Relaxed point defects in MgAlGaTe2Se2 (C2)

Each is one defect in a periodic cell, named by the atoms that it adds and removes. Nearby atoms may have rearranged, and its site needn't be the most stable one. Unless it was free, the lattice is the bulk crystal's, which may come from another functional.

One Se vacancy (Al7Ga7Mg7Se13Te14, charge +2), relaxed in r2SCAN+rVV10:
48
Lattice="0 -11.1482 0 8.7501 -5.5741 4.1502 -3.9725 0 12.4977" pbc="T T T"
Ga 2.197 -2.486 2.087
Se 4.418 -6.98 2.219
Se 0.071 -1.332 2.199
Te 6.505 -15.019 3.96
Te 2.152 -9.408 3.995
Al 0.123 -11.068 4.143
Mg 4.418 -11.078 4.074
Al 4.443 -5.545 4.124
Te 6.742 -9.482 4.326
Te 2.45 -3.861 4.292
Mg 0.142 -5.188 4.772
Se 4.473 -6.895 6.115
Se 0.127 -1.344 6.076
Ga 6.046 -14.117 6.291
Se 4.419 -12.398 6.337
Ga 2.384 -8.155 6.266
Se 0.233 -6.983 6.494
Te 6.613 -9.506 8.129
Te -1.981 -9.522 8.174
Te 2.286 -3.908 8.222
Mg 0.274 -11.16 8.31
Al 4.523 -11.092 8.37
Mg 4.498 -5.59 8.377
Al 0.234 -5.517 8.407
Te -1.838 -3.909 8.446
Te 6.781 -15.01 8.54
Te 2.491 -9.47 8.505
Se 4.564 -12.56 10.249
Se 0.259 -6.95 10.309
Ga 2.412 -13.708 10.447
Ga -1.829 -8.168 10.375
Ga 6.76 -8.12 10.369
Se 0.334 -12.45 10.547
Se 4.645 -6.946 10.55
Te 2.421 -9.473 12.349
Mg 4.67 -11.132 12.363
Te -1.715 -3.876 12.366
Mg -3.959 -11.127 12.493
Al 0.312 -11.018 12.481
Mg 0.441 -5.652 12.511
Al 4.684 -5.514 12.485
Te -1.779 -9.42 12.65
Te 2.614 -3.926 12.663
Se 0.345 -12.455 14.41
Se 4.677 -6.909 14.452
Se 4.764 -12.513 14.599
Ga 2.578 -8.122 14.555
Al 4.884 -10.671 16.015

One Se vacancy (Al7Ga7Mg7Se13Te14, charge -2), relaxed in r2SCAN+rVV10:
48
Lattice="0 -11.1482 0 8.7501 -5.5741 4.1502 -3.9725 0 12.4977" pbc="T T T"
Al 0.294 -5.513 0.393
Ga 2.292 -2.57 2.056
Se 4.444 -6.844 2.182
Se 0.167 -1.342 2.227
Mg 0.023 -5.897 3.249
Te 2.076 -9.45 3.99
Mg 8.642 -16.664 4.205
Al 0.032 -11.121 4.203
Mg 4.431 -11.029 4.244
Al 4.441 -5.427 4.166
Te 2.178 -4.104 4.159
Te 6.483 -14.946 4.251
Te 6.773 -9.52 4.278
Se 4.386 -6.955 6.038
Se 0.175 -1.408 6.147
Ga 2.222 -8.07 6.187
Se 0.193 -6.78 6.206
Ga -1.935 -2.65 6.221
Se 4.368 -12.44 6.396
Ga 6.845 -13.338 6.563
Te 6.636 -9.543 8.131
Te -2.008 -9.434 8.196
Te 2.327 -3.989 8.192
Mg 0.236 -11.094 8.288
Al 4.456 -10.997 8.269
Mg 4.508 -5.755 8.319
Al 0.204 -5.543 8.261
Te 6.663 -15.274 8.545
Te 2.408 -9.358 8.459
Te -1.859 -3.956 8.472
Se 4.536 -12.406 10.248
Se 0.225 -6.889 10.275
Ga 2.491 -13.715 10.373
Ga -1.89 -8.124 10.448
Se 0.413 -12.422 10.516
Se 4.684 -7.005 10.6
Te -1.801 -3.674 12.215
Te 2.431 -9.502 12.365
Al 0.345 -11.073 12.531
Mg 0.316 -5.461 12.467
Al 4.683 -5.494 12.478
Mg 4.644 -11.208 12.578
Te 2.629 -3.871 12.639
Te -1.753 -9.504 12.656
Se 0.39 -12.419 14.521
Se 4.641 -6.845 14.461
Ga 2.554 -8.14 14.599
Se 4.861 -12.395 14.874

One Se vacancy (Al7Ga7Mg7Se13Te14, charge +1, atomic moments summing to 0.5 μB), relaxed in r2SCAN+rVV10:
48
Lattice="0 -11.1482 0 8.7501 -5.5741 4.1502 -3.9725 0 12.4977" pbc="T T T"
Ga 2.228 -2.474 2.091
Se 4.414 -7.009 2.192
Se 0.103 -1.342 2.219
Te 6.543 -15.02 3.972
Te 2.147 -9.41 3.983
Mg 4.419 -11.062 4.102
Al 4.539 -5.551 4.094
Mg 8.728 -16.706 4.169
Al 0.103 -11.059 4.166
Te 6.763 -9.466 4.305
Te 2.521 -3.874 4.265
Mg 0.158 -5.05 4.866
Se 4.479 -6.927 6.087
Se 0.148 -1.38 6.093
Ga 2.381 -8.153 6.245
Ga 5.446 -14.513 6.324
Se 4.34 -12.3 6.333
Se 0.23 -6.954 6.476
Te 6.602 -9.469 8.15
Te -1.972 -9.498 8.18
Te 2.308 -3.969 8.234
Mg 0.303 -11.131 8.285
Al 4.493 -11.052 8.331
Mg 4.614 -5.576 8.349
Al 0.238 -5.539 8.417
Te -1.841 -3.934 8.446
Te 6.839 -14.998 8.53
Te 2.477 -9.396 8.527
Se 4.568 -12.544 10.203
Se 0.251 -6.944 10.339
Ga 2.433 -13.71 10.412
Ga -1.828 -8.182 10.402
Ga 6.748 -8.095 10.39
Se 0.351 -12.443 10.516
Se 4.635 -6.926 10.562
Te 2.448 -9.5 12.343
Mg 4.685 -11.178 12.352
Te -1.69 -3.858 12.363
Al 0.327 -11.031 12.468
Mg 0.465 -5.628 12.526
Al 4.692 -5.495 12.491
Te -1.771 -9.456 12.657
Te 2.63 -3.886 12.655
Se 0.372 -12.436 14.415
Se 4.692 -6.906 14.449
Ga 2.587 -8.117 14.529
Se 4.774 -12.508 14.62
Al 4.907 -10.653 16.019

One Se vacancy (Al7Ga7Mg7Se13Te14, charge -1, atomic moments summing to 0.5 μB), relaxed in r2SCAN+rVV10:
48
Lattice="0 -11.1482 0 8.7501 -5.5741 4.1502 -3.9725 0 12.4977" pbc="T T T"
Al 0.085 -5.579 0.273
Ga 2.213 -2.58 2.067
Se 4.503 -6.868 2.231
Se 0.125 -1.311 2.217
Mg -0.012 -5.936 3.608
Te 2.124 -9.414 3.992
Mg 8.675 -16.65 4.172
Te 6.5 -14.936 4.164
Al 0.055 -11.056 4.183
Mg 4.394 -11.077 4.211
Al 4.455 -5.432 4.189
Te 2.166 -4.13 4.17
Te 6.706 -9.518 4.32
Se 4.425 -6.905 6.099
Se 0.16 -1.357 6.112
Ga 2.288 -8.085 6.227
Ga -1.934 -2.617 6.212
Se 0.22 -6.834 6.258
Ga 6.949 -13.31 6.355
Se 4.505 -12.47 6.373
Te 6.646 -9.569 8.151
Te -2.011 -9.451 8.186
Te 2.302 -3.909 8.176
Mg 0.225 -11.123 8.315
Al 4.484 -11.048 8.279
Mg 4.553 -5.573 8.311
Al 0.211 -5.502 8.263
Te 6.75 -15.087 8.468
Te 2.438 -9.423 8.467
Te -1.858 -3.922 8.468
Se 0.229 -6.887 10.249
Se 4.509 -12.435 10.267
Ga 2.441 -13.711 10.405
Ga -1.874 -8.127 10.422
Se 4.702 -6.943 10.529
Se 0.34 -12.449 10.56
Te -1.88 -3.861 12.308
Te 2.419 -9.494 12.373
Mg 4.647 -11.173 12.545
Al 0.318 -11.06 12.54
Mg 0.343 -5.542 12.487
Al 4.681 -5.506 12.471
Te 2.608 -3.905 12.64
Te -1.756 -9.452 12.664
Se 0.327 -12.458 14.497
Se 4.69 -6.875 14.454
Ga 2.606 -8.152 14.602
Se 4.812 -12.456 14.81

One Te vacancy (Al7Ga7Mg7Se14Te13, charge +2), relaxed in r2SCAN+rVV10:
48
Lattice="0 -11.1482 0 8.7501 -5.5741 4.1502 -3.9725 0 12.4977" pbc="T T T"
Mg 0.021 -0.056 0.025
Se -0.05 -6.903 1.786
Ga 2.201 -2.578 2.103
Se 4.425 -6.897 2.237
Se 0.084 -1.356 2.294
Te 6.547 -15.092 3.964
Mg 4.473 -11.001 4.016
Te 2.184 -9.368 4.032
Mg 0.824 -6.207 4.023
Al 0.101 -10.988 4.144
Al 4.477 -5.497 4.191
Te 2.348 -3.951 4.335
Te 6.693 -9.398 4.37
Ga 6.681 -13.783 6.175
Se 4.587 -12.471 6.176
Se 4.515 -6.907 6.172
Se 0.219 -1.224 6.157
Ga 2.42 -8.133 6.309
Se 0.266 -6.98 6.405
Ga -1.898 -2.111 6.686
Al 4.009 -11.533 8.206
Te -2.067 -9.429 8.193
Te 2.282 -3.875 8.179
Al 0.252 -5.503 8.296
Mg 4.576 -5.456 8.299
Mg 0.231 -10.964 8.418
Te -1.887 -3.975 8.388
Te 6.804 -14.955 8.479
Te 2.606 -9.437 8.558
Se 4.501 -12.605 10.222
Se 0.219 -6.903 10.247
Ga -1.918 -8.092 10.419
Ga 2.323 -13.777 10.451
Se 0.286 -12.451 10.518
Se 4.668 -6.847 10.522
Te -1.898 -3.868 12.344
Mg 4.537 -11.123 12.382
Te 2.354 -9.446 12.362
Al 0.285 -11.059 12.488
Mg 0.287 -5.598 12.495
Al 4.596 -5.437 12.536
Te -1.769 -9.461 12.637
Te 2.502 -3.899 12.689
Se 0.325 -12.48 14.432
Se 4.671 -6.916 14.412
Se 4.741 -12.419 14.612
Ga 2.558 -8.121 14.598
Al 4.751 -10.994 16.545

One Te vacancy (Al7Ga7Mg7Se14Te13, charge -2), relaxed in r2SCAN+rVV10:
48
Lattice="0 -11.1482 0 8.7501 -5.5741 4.1502 -3.9725 0 12.4977" pbc="T T T"
Se -0.15 -6.74 2.07
Ga 2.13 -2.603 2.125
Se 4.422 -6.875 2.207
Se 0.072 -1.289 2.276
Te 6.445 -15.07 3.976
Te 2.23 -9.346 3.98
Mg 4.351 -11.15 4.201
Al 8.715 -11.065 4.182
Al 0.189 -10.969 4.223
Mg 8.675 -5.592 4.159
Al 4.31 -5.458 4.17
Te 2.083 -4.078 4.247
Te 6.629 -9.483 4.339
Mg -0.811 -5.306 4.313
Ga -1.61 -2.798 5.666
Se 4.466 -6.826 6.125
Ga 6.585 -13.691 6.176
Se 0.36 -12.277 6.163
Se 4.453 -12.576 6.332
Ga 2.369 -8.09 6.27
Se 0.235 -6.871 6.367
Te -1.951 -9.516 8.226
Te 2.274 -3.945 8.241
Al 5.089 -11.157 8.282
Te -1.807 -3.911 8.299
Te 6.798 -15.011 8.426
Mg 0.474 -10.989 8.351
Te 2.837 -9.468 8.423
Al 0.178 -5.539 8.357
Mg 4.555 -5.544 8.402
Se 4.467 -12.5 10.305
Se 0.245 -6.963 10.314
Ga 2.408 -13.716 10.443
Ga -1.881 -8.151 10.422
Se 0.31 -12.439 10.541
Se 4.9 -6.968 10.48
Te -1.928 -3.89 12.34
Te 2.404 -9.519 12.395
Al 4.726 -5.587 12.395
Al 0.295 -11.084 12.526
Mg 4.735 -11.13 12.458
Mg 0.327 -5.554 12.482
Te 2.62 -3.99 12.63
Te -1.797 -9.495 12.663
Se 4.652 -6.927 14.432
Se 0.275 -12.506 14.473
Ga 2.537 -8.13 14.592
Se 4.775 -12.468 14.716

One Te vacancy (Al7Ga7Mg7Se14Te13, charge +1, atomic moments summing to 0.5 μB), relaxed in r2SCAN+rVV10:
48
Lattice="0 -11.1482 0 8.7501 -5.5741 4.1502 -3.9725 0 12.4977" pbc="T T T"
Mg 0.026 -0.045 0.026
Se -0.096 -6.878 1.795
Ga 2.193 -2.584 2.123
Se 4.442 -6.885 2.24
Se 0.108 -1.322 2.302
Te 6.537 -15.097 3.978
Mg 4.461 -10.954 4.033
Te 2.181 -9.288 4.049
Mg 0.861 -6.327 4.038
Al 0.134 -10.982 4.191
Al 4.47 -5.507 4.216
Te 2.313 -4.006 4.336
Te 6.704 -9.375 4.376
Ga -1.901 -2.499 6.032
Se 0.238 -12.337 6.146
Ga 6.649 -13.777 6.183
Se 4.552 -12.469 6.163
Se 4.505 -6.888 6.214
Ga 2.416 -8.127 6.378
Se 0.276 -6.967 6.449
Al 3.969 -11.539 8.207
Te -2.065 -9.404 8.21
Te 2.255 -3.864 8.2
Al 0.183 -5.465 8.331
Te -1.873 -3.884 8.311
Mg 0.164 -11.031 8.372
Mg 4.538 -5.458 8.382
Te 6.803 -14.963 8.469
Te 2.555 -9.459 8.604
Se 4.496 -12.593 10.224
Se 0.23 -6.885 10.277
Ga -1.904 -8.076 10.436
Ga 2.323 -13.769 10.475
Se 0.287 -12.434 10.548
Se 4.674 -6.841 10.528
Te -1.888 -3.858 12.349
Mg 4.643 -11.097 12.395
Te 2.387 -9.47 12.393
Al 0.297 -11.049 12.515
Mg 0.318 -5.564 12.507
Al 4.629 -5.464 12.487
Te -1.765 -9.452 12.657
Te 2.538 -3.887 12.712
Se 4.685 -6.898 14.419
Se 0.313 -12.463 14.47
Se 4.745 -12.411 14.632
Ga 2.581 -8.1 14.598
Al 4.757 -10.98 16.553

One Te vacancy (Al7Ga7Mg7Se14Te13, charge -1, atomic moments summing to 0.5 μB), relaxed in r2SCAN+rVV10:
48
Lattice="0 -11.1482 0 8.7501 -5.5741 4.1502 -3.9725 0 12.4977" pbc="T T T"
Se -0.151 -6.686 2.138
Ga 2.153 -2.58 2.101
Se 4.417 -6.867 2.195
Se 0.053 -1.333 2.234
Te 6.451 -15.035 4.014
Te 2.179 -9.419 3.979
Mg 8.68 -5.581 4.142
Al 0.13 -11.05 4.191
Mg 4.374 -11.143 4.176
Al 8.727 -11.057 4.201
Al 4.333 -5.461 4.16
Te 6.635 -9.477 4.32
Mg -0.605 -5.184 4.328
Te 2.165 -3.991 4.267
Ga -1.764 -2.924 5.852
Se 4.425 -6.875 6.093
Se 0.209 -1.28 6.109
Ga 6.609 -13.678 6.236
Ga 2.299 -8.079 6.214
Se 4.507 -12.479 6.387
Se 0.19 -6.815 6.357
Te -1.94 -9.533 8.201
Te 2.323 -3.935 8.213
Mg 0.403 -11.1 8.301
Al 4.894 -11.01 8.309
Te 6.782 -15.047 8.45
Te 2.676 -9.424 8.424
Mg 4.563 -5.597 8.358
Al 0.208 -5.511 8.373
Te -1.801 -3.876 8.418
Se 4.577 -12.425 10.3
Se 0.25 -6.96 10.301
Ga 2.503 -13.694 10.407
Ga -1.873 -8.163 10.411
Se 4.864 -7.051 10.45
Se 0.385 -12.465 10.533
Te -1.911 -3.896 12.345
Te 2.411 -9.507 12.382
Al 4.758 -5.624 12.375
Al 0.321 -11.089 12.51
Mg 4.722 -11.113 12.524
Mg 0.357 -5.541 12.467
Te -1.776 -9.508 12.645
Te 2.685 -3.99 12.582
Se 4.654 -6.927 14.422
Se 0.304 -12.508 14.456
Ga 2.533 -8.122 14.58
Se 4.777 -12.489 14.749

One Mg vacancy (Al7Ga7Mg6Se14Te14, charge -2), relaxed in r2SCAN+rVV10:
48
Lattice="0 -11.1482 0 8.7501 -5.5741 4.1502 -3.9725 0 12.4977" pbc="T T T"
Se -0.015 -6.909 1.938
Ga 2.144 -2.472 2.105
Se 0.136 -1.208 2.145
Se 4.431 -6.919 2.21
Te 2.201 -9.485 4.041
Te 6.676 -15.229 4.061
Al 0.119 -11.114 4.13
Mg 4.466 -11.141 4.119
Al 8.747 -11.064 4.148
Mg 0.142 -5.561 4.129
Al 4.502 -5.438 4.122
Te 6.687 -9.466 4.263
Te 2.372 -3.91 4.288
Se 4.433 -6.875 6.092
Se 0.118 -1.319 6.136
Ga 6.646 -13.789 6.158
Ga 2.354 -8.123 6.237
Ga -1.981 -2.55 6.247
Se 4.563 -12.471 6.356
Se 0.238 -6.884 6.373
Te -2.033 -9.471 8.183
Te 6.642 -9.474 8.176
Te 2.308 -3.908 8.184
Mg 0.2 -11.113 8.339
Al 4.551 -11.067 8.303
Al 0.217 -5.493 8.339
Mg 4.588 -5.535 8.29
Te 6.817 -15.035 8.471
Te 2.474 -9.476 8.468
Te -1.859 -3.892 8.481
Se 4.55 -12.463 10.266
Se 0.222 -6.902 10.282
Ga 2.438 -13.704 10.408
Se 0.361 -12.453 10.542
Ga -1.862 -8.219 10.484
Se 4.671 -6.891 10.495
Te 2.4 -9.494 12.373
Te -1.902 -3.891 12.391
Mg 4.642 -11.131 12.502
Al 0.262 -11.023 12.515
Mg 0.315 -5.569 12.512
Al 4.652 -5.547 12.51
Te -1.906 -9.664 12.582
Te 2.581 -3.915 12.613
Se 0.357 -12.501 14.427
Ga 2.642 -8.048 14.543
Se 4.654 -6.797 14.487
Se 4.806 -12.475 14.699

One Mg vacancy (Al7Ga7Mg6Se14Te14, charge -1, atomic moments summing to 0.6 μB), relaxed in r2SCAN+rVV10:
48
Lattice="0 -11.1482 0 8.7501 -5.5741 4.1502 -3.9725 0 12.4977" pbc="T T T"
Se 0.005 -6.916 1.927
Ga 2.147 -2.471 2.093
Se 0.129 -1.2 2.132
Se 4.424 -6.922 2.186
Te 2.191 -9.487 4.016
Te 6.681 -15.265 4.073
Al 0.115 -11.117 4.136
Mg 4.464 -11.117 4.134
Mg 0.142 -5.56 4.13
Al 4.452 -5.468 4.118
Te 6.688 -9.448 4.276
Te 2.368 -3.889 4.292
Se 4.424 -6.877 6.093
Se 0.118 -1.334 6.128
Ga 6.66 -13.77 6.178
Ga 2.339 -8.115 6.223
Ga -1.98 -2.565 6.244
Se 4.569 -12.49 6.346
Se 0.232 -6.877 6.376
Te -2.02 -9.477 8.186
Te 6.65 -9.467 8.157
Te 2.296 -3.907 8.2
Mg 0.215 -11.128 8.332
Al 4.574 -11.075 8.296
Mg 4.564 -5.543 8.309
Te 2.487 -9.492 8.438
Al 0.205 -5.49 8.351
Te 6.806 -15.05 8.469
Te -1.87 -3.884 8.492
Se 4.556 -12.462 10.266
Se 0.229 -6.915 10.29
Ga 2.445 -13.695 10.417
Ga -1.866 -8.187 10.469
Se 4.671 -6.906 10.514
Se 0.363 -12.446 10.557
Te 2.415 -9.463 12.359
Te -1.904 -3.875 12.376
Mg 4.644 -11.134 12.5
Al 0.32 -11.035 12.534
Te -1.935 -9.734 12.533
Mg 0.315 -5.547 12.499
Al 4.652 -5.532 12.504
Te 2.582 -3.912 12.631
Se 0.368 -12.5 14.454
Se 4.655 -6.76 14.52
Ga 2.641 -8.045 14.554
Se 4.792 -12.478 14.708
Al 4.776 -11.049 16.645

One Ga vacancy (Al7Ga6Mg7Se14Te14, charge -3), relaxed in r2SCAN+rVV10:
48
Lattice="0 -11.1482 0 8.7501 -5.5741 4.1502 -3.9725 0 12.4977" pbc="T T T"
Al 0.09 -5.504 0.095
Se 0.034 -6.929 1.878
Ga 2.242 -2.55 2.111
Se 4.39 -6.973 2.164
Se 0.161 -1.319 2.245
Mg 0.103 -5.621 3.985
Te 6.45 -15.031 4.145
Te 2.174 -9.516 4.052
Al 4.521 -5.48 4.09
Al 0.015 -11.048 4.227
Mg 8.569 -5.525 4.191
Mg 4.424 -11.173 4.325
Te 6.709 -9.496 4.274
Te 2.359 -3.969 4.277
Se 4.396 -6.902 6.071
Se 0.175 -1.399 6.145
Ga 2.307 -8.118 6.222
Ga -1.97 -2.547 6.24
Se 0.212 -6.852 6.339
Se 4.418 -12.469 6.441
Al 4.425 -11.057 8.234
Te 6.581 -9.498 8.207
Te -2.012 -9.447 8.154
Te 2.351 -3.964 8.215
Te 6.833 -15.031 8.313
Mg 0.264 -11.096 8.28
Al 0.242 -5.5 8.318
Mg 4.719 -5.533 8.275
Te 2.423 -9.353 8.52
Te -1.842 -3.914 8.47
Se 4.521 -12.428 10.256
Se 0.208 -6.871 10.304
Ga 2.472 -13.724 10.408
Ga -1.89 -8.151 10.416
Se 0.37 -12.448 10.511
Se 4.661 -6.891 10.545
Te -1.855 -3.809 12.331
Te 2.419 -9.498 12.358
Al 0.32 -11.079 12.501
Mg 4.666 -11.15 12.479
Mg 0.328 -5.521 12.529
Al 4.657 -5.477 12.489
Te -1.777 -9.537 12.619
Te 2.594 -3.859 12.682
Se 4.667 -6.896 14.431
Se 0.36 -12.426 14.482
Ga 2.553 -8.131 14.576
Se 4.811 -12.428 14.705

One Ga vacancy (Al7Ga6Mg7Se14Te14, charge -2, atomic moments summing to 0.6 μB), relaxed in r2SCAN+rVV10:
48
Lattice="0 -11.1482 0 8.7501 -5.5741 4.1502 -3.9725 0 12.4977" pbc="T T T"
Al 0.091 -5.496 0.072
Se 0.096 -6.902 1.873
Ga 2.298 -2.583 2.097
Se 4.45 -6.893 2.208
Se 0.193 -1.389 2.21
Te 2.145 -9.477 4.028
Mg 0.119 -5.606 3.988
Al 0.046 -11.071 4.123
Mg 8.665 -5.552 4.196
Al 4.489 -5.502 4.191
Mg 4.398 -11.139 4.324
Te 6.707 -9.5 4.283
Te 2.374 -3.949 4.3
Te 6.493 -15.051 4.501
Se 4.366 -6.969 6.106
Se 0.123 -1.319 6.101
Ga 2.251 -8.144 6.243
Ga -1.976 -2.552 6.216
Se 0.176 -6.855 6.332
Se 4.337 -12.441 6.436
Te 6.776 -15.077 7.936
Al 4.425 -11.052 8.249
Te -2 -9.483 8.154
Te 6.584 -9.507 8.191
Te 2.314 -3.935 8.223
Mg 0.282 -11.113 8.304
Mg 4.61 -5.568 8.274
Al 0.21 -5.49 8.309
Te 2.417 -9.353 8.544
Te -1.853 -3.88 8.467
Se 4.549 -12.448 10.259
Se 0.204 -6.874 10.285
Ga 2.481 -13.703 10.427
Ga -1.888 -8.133 10.394
Se 0.382 -12.454 10.539
Se 4.673 -6.868 10.531
Te -1.846 -3.815 12.312
Te 2.425 -9.475 12.365
Al 0.347 -11.078 12.522
Mg 4.669 -11.139 12.477
Mg 0.319 -5.535 12.509
Al 4.659 -5.48 12.489
Te -1.743 -9.512 12.609
Te 2.589 -3.889 12.683
Se 4.661 -6.871 14.446
Se 0.396 -12.435 14.506
Ga 2.566 -8.131 14.594
Se 4.795 -12.45 14.697

One Al vacancy (Al6Ga7Mg7Se14Te14, charge -3), loosely relaxed in r2SCAN+rVV10:
48
Lattice="0 -11.1482 0 8.7501 -5.5741 4.1502 -3.9725 0 12.4977" pbc="T T T"
Se -0.085 -6.813 1.92
Ga 2.316 -2.602 1.979
Se 4.407 -6.843 2.175
Se 0.172 -1.328 2.22
Te 2.171 -9.469 4.022
Te 6.519 -15.063 4.08
Al 0.102 -11.075 4.145
Mg 0.154 -5.607 4.068
Al 4.422 -5.475 4.14
Mg 4.533 -11.014 4.184
Te 6.823 -9.621 4.204
Te 2.37 -3.884 4.31
Se 4.416 -6.921 6.089
Se 0.128 -1.347 6.101
Ga 2.301 -8.12 6.226
Ga 6.728 -13.627 6.292
Ga -1.986 -2.59 6.252
Se 4.51 -12.475 6.378
Se 0.218 -6.852 6.378
Te -1.975 -9.555 8.188
Te 6.64 -9.461 8.161
Te 2.312 -3.905 8.201
Mg 0.248 -11.182 8.329
Al 4.555 -11.055 8.289
Mg 4.533 -5.603 8.304
Al 0.207 -5.481 8.362
Te 6.75 -15.113 8.465
Te 2.462 -9.474 8.457
Te -1.868 -3.885 8.499
Se 4.559 -12.433 10.269
Ga -1.952 -8.062 10.347
Se 0.267 -6.911 10.265
Ga 2.476 -13.699 10.424
Se 4.654 -6.916 10.536
Se 0.37 -12.486 10.553
Te 2.41 -9.458 12.336
Te -2.015 -3.992 12.433
Al 0.349 -11.046 12.507
Mg 0.236 -5.458 12.462
Al 4.656 -5.507 12.5
Mg 4.619 -11.188 12.574
Te -1.742 -9.49 12.573
Te 2.595 -3.903 12.634
Se 4.609 -6.91 14.424
Se 0.388 -12.402 14.481
Se 4.874 -12.382 14.731
Ga 2.477 -8.202 14.675
Mg 4.778 -5.595 16.642

One Al vacancy (Al6Ga7Mg7Se14Te14, charge -2, atomic moments summing to 0.6 μB), loosely relaxed in r2SCAN+rVV10:
48
Lattice="0 -11.1482 0 8.7501 -5.5741 4.1502 -3.9725 0 12.4977" pbc="T T T"
Se -0.244 -6.642 1.785
Ga 2.283 -2.605 2.003
Se 4.482 -6.899 2.202
Se 0.172 -1.31 2.227
Te 2.203 -9.444 3.999
Te 6.521 -15.063 4.061
Mg 0.142 -5.628 4.057
Al 4.442 -5.491 4.147
Al 0.126 -11.058 4.156
Mg 4.538 -11.069 4.169
Te 2.369 -3.919 4.305
Te 6.827 -9.506 4.397
Se 4.454 -6.933 6.095
Se 0.136 -1.34 6.102
Ga 2.329 -8.133 6.238
Ga 6.682 -13.642 6.271
Ga -1.981 -2.569 6.266
Se 4.48 -12.481 6.365
Se 0.245 -6.876 6.364
Te -1.996 -9.535 8.188
Te 6.634 -9.495 8.208
Te 2.322 -3.917 8.19
Mg 0.23 -11.169 8.332
Al 4.532 -11.07 8.295
Mg 4.564 -5.587 8.311
Al 0.222 -5.491 8.343
Te 6.784 -15.076 8.466
Te 2.458 -9.476 8.473
Te -1.849 -3.896 8.493
Se 4.547 -12.476 10.246
Ga -1.981 -8.049 10.349
Se 0.229 -6.915 10.26
Ga 2.456 -13.724 10.424
Se 4.659 -6.911 10.535
Se 0.363 -12.478 10.557
Te 2.445 -9.482 12.37
Te -2.073 -3.987 12.428
Mg 4.668 -11.215 12.519
Mg -3.948 -11.133 12.501
Al 0.342 -11.041 12.507
Mg 0.194 -5.514 12.472
Al 4.641 -5.495 12.493
Te -1.734 -9.452 12.588
Te 2.547 -3.937 12.636
Se 4.679 -6.898 14.434
Se 0.385 -12.43 14.465
Se 4.812 -12.398 14.688
Ga 2.599 -8.201 14.655

One interstitial Se atom (Al7Ga7Mg7Se15Te14, charge -2), loosely relaxed in r2SCAN+rVV10:
50
Lattice="0 -11.1482 0 8.7501 -5.5741 4.1502 -3.9725 0 12.4977" pbc="T T T"
Al -0.06 -5.317 0.231
Se -0.048 -6.757 2.144
Ga 2.264 -2.506 2.108
Se 0.188 -1.264 2.104
Te 2.208 -9.223 3.876
Te 6.583 -15.093 4.031
Al 0.3 -11.052 4.098
Mg 4.383 -10.979 4.108
Al 4.551 -5.611 4.072
Te 2.506 -4.042 4.203
Te 6.639 -9.287 4.322
Mg 0.059 -5.352 4.308
Se 0.978 -12.614 5.639
Se 4.391 -6.879 6.119
Ga 2.28 -8.091 6.193
Ga 6.675 -13.715 6.283
Se 4.599 -12.418 6.256
Se 0.192 -6.848 6.38
Se -1.822 -0.516 7.126
Mg 0.572 -11.621 7.927
Te 2.21 -3.915 8.125
Al 4.484 -10.971 8.177
Te 6.535 -9.307 8.276
Te -2.312 -8.733 8.324
Te 2.323 -9.505 8.38
Mg 4.467 -5.608 8.384
Al 0.126 -5.492 8.368
Te 6.805 -15.16 8.464
Te -2.092 -4.141 8.521
Se 4.461 -12.48 10.018
Ga 2.39 -13.713 10.328
Se 0.31 -12.468 10.445
Se 0.232 -6.797 10.402
Se 3.864 -6.998 10.474
Ga 6.056 -8.183 10.593
Ga -1.914 -7.925 10.663
Al 4.786 -5.452 12.233
Mg -3.882 -11.153 12.356
Al 0.4 -11.112 12.434
Te 2.644 -9.83 12.396
Te -1.913 -3.815 12.386
Mg 4.817 -11.834 12.541
Mg 0.393 -5.368 12.514
Te 2.656 -3.79 12.591
Te -1.649 -9.518 12.685
Se 4.723 -6.828 14.272
Ga 2.72 -8.192 14.433
Se 0.39 -12.439 14.458
Se 0.622 -6.932 14.562
Se 4.682 -12.402 15.091

One interstitial Se atom (Al7Ga7Mg7Se15Te14, charge -1, atomic moments summing to 0.6 μB), relaxed in r2SCAN+rVV10:
50
Lattice="0 -11.1482 0 8.7501 -5.5741 4.1502 -3.9725 0 12.4977" pbc="T T T"
Al -0.036 -5.335 0.182
Se -0.043 -6.758 2.112
Ga 2.258 -2.496 2.069
Se 0.173 -1.266 2.1
Te 2.237 -9.281 3.904
Te 6.558 -15.059 4.023
Al 0.27 -11.023 4.054
Mg 4.459 -10.983 4.089
Al 4.514 -5.541 4.1
Te 2.441 -3.951 4.228
Te 6.678 -9.281 4.316
Mg 0.039 -5.37 4.28
Se 0.767 -1.461 5.727
Se 4.386 -6.861 6.109
Ga 2.282 -8.085 6.194
Ga 6.666 -13.689 6.263
Se 4.567 -12.415 6.253
Se 0.184 -6.857 6.365
Se -1.705 -0.628 6.975
Mg 0.564 -11.51 8.088
Te 2.205 -3.919 8.132
Al 4.488 -10.983 8.181
Te 6.521 -9.312 8.263
Te -2.217 -8.874 8.294
Te 6.805 -15.128 8.448
Te 2.374 -9.456 8.413
Mg 4.478 -5.593 8.372
Al 0.133 -5.507 8.357
Te -2.103 -4.18 8.54
Se 4.468 -12.502 10.021
Ga 2.393 -13.724 10.337
Se 0.234 -6.83 10.376
Se 0.303 -12.484 10.484
Se 3.917 -6.949 10.522
Ga 6.02 -8.285 10.607
Ga -1.907 -7.973 10.642
Al 4.797 -5.424 12.275
Mg -3.901 -11.122 12.361
Al 0.4 -11.09 12.45
Te 2.635 -9.794 12.403
Te -1.888 -3.831 12.365
Mg 4.794 -11.855 12.525
Mg 0.414 -5.392 12.5
Te 2.668 -3.777 12.611
Te -1.656 -9.506 12.702
Se 4.75 -6.822 14.281
Se 0.39 -12.445 14.447
Ga 2.706 -8.151 14.441
Se 0.596 -6.891 14.595
Se 4.694 -12.448 15.049
